Relaxed surfaces of Pd2SnAs (P21/c)

Miller indices refer to the conventional cell with roughly a = 7.8 Å, b = 6.6 Å, c = 5.8 Å, beta = 90.2°. A slab's termination, or an adsorbate's site, needn't be the most stable one. Unless it was free, the lattice is the bulk crystal's, which may come from another functional.

A (100) slab (4 As, 8 Pd and 4 Sn atoms), relaxed in RPBE:
16
Lattice="5.8747 0 0 0 6.6447 0 0 0 20.5023" pbc="T T F"
As 1.892 3.611 7.207
As 4.83 6.356 7.207
Pd 2.994 1.365 7.535
Pd 0.056 1.957 7.535
Pd 0.181 4.748 8.839
Pd 3.118 5.219 8.839
Sn 1.294 0.576 9.459
Sn 4.232 2.747 9.459
Sn 1.667 3.898 11.043
Sn 4.604 6.069 11.043
Pd 2.78 1.426 11.663
Pd 5.718 1.896 11.663
Pd 5.842 4.688 12.968
Pd 2.905 5.279 12.968
As 1.069 0.289 13.295
As 4.006 3.033 13.295

A (100) slab with CO added as an adsorbate (4 As, 1 C, 1 O, 8 Pd and 4 Sn atoms), relaxed in RPBE with the first 8 atoms held:
18
Lattice="5.8747 0 0 0 6.6447 0 0 0 20.5023" pbc="T T F"
As 1.892 3.611 5.957
As 4.83 6.356 5.957
Pd 2.994 1.365 6.285
Pd 0.056 1.957 6.285
Pd 0.181 4.748 7.589
Pd 3.118 5.219 7.589
Sn 1.294 0.576 8.209
Sn 4.232 2.747 8.209
Sn 1.646 3.909 9.81
Sn 4.73 5.973 9.872
Pd 2.829 1.364 10.322
Pd 5.731 1.901 10.4
Pd 2.929 5.283 11.688
As 1.11 0.34 12.008
As 3.94 2.974 11.987
Pd 0.003 4.611 12.035
C 0.467 4.147 13.907
O 0.738 3.916 15.001

A (100) slab with CO added as an adsorbate (4 As, 1 C, 1 O, 8 Pd and 4 Sn atoms), relaxed in RPBE with the first 8 atoms held:
18
Lattice="5.8747 0 0 0 6.6447 0 0 0 20.5023" pbc="T T F"
As 1.892 3.611 5.957
As 4.83 6.356 5.957
Pd 2.994 1.365 6.285
Pd 0.056 1.957 6.285
Pd 0.181 4.748 7.589
Pd 3.118 5.219 7.589
Sn 1.294 0.576 8.209
Sn 4.232 2.747 8.209
Sn 1.684 3.905 9.784
Sn 4.657 6.048 9.771
Pd 2.821 1.365 10.323
Pd 5.738 1.904 10.441
Pd 2.985 5.309 11.711
Pd 0.104 4.785 11.855
As 1.193 0.381 12.039
As 4.093 3.069 12.23
C 5.522 3.635 13.574
O 0.11 3.512 14.646
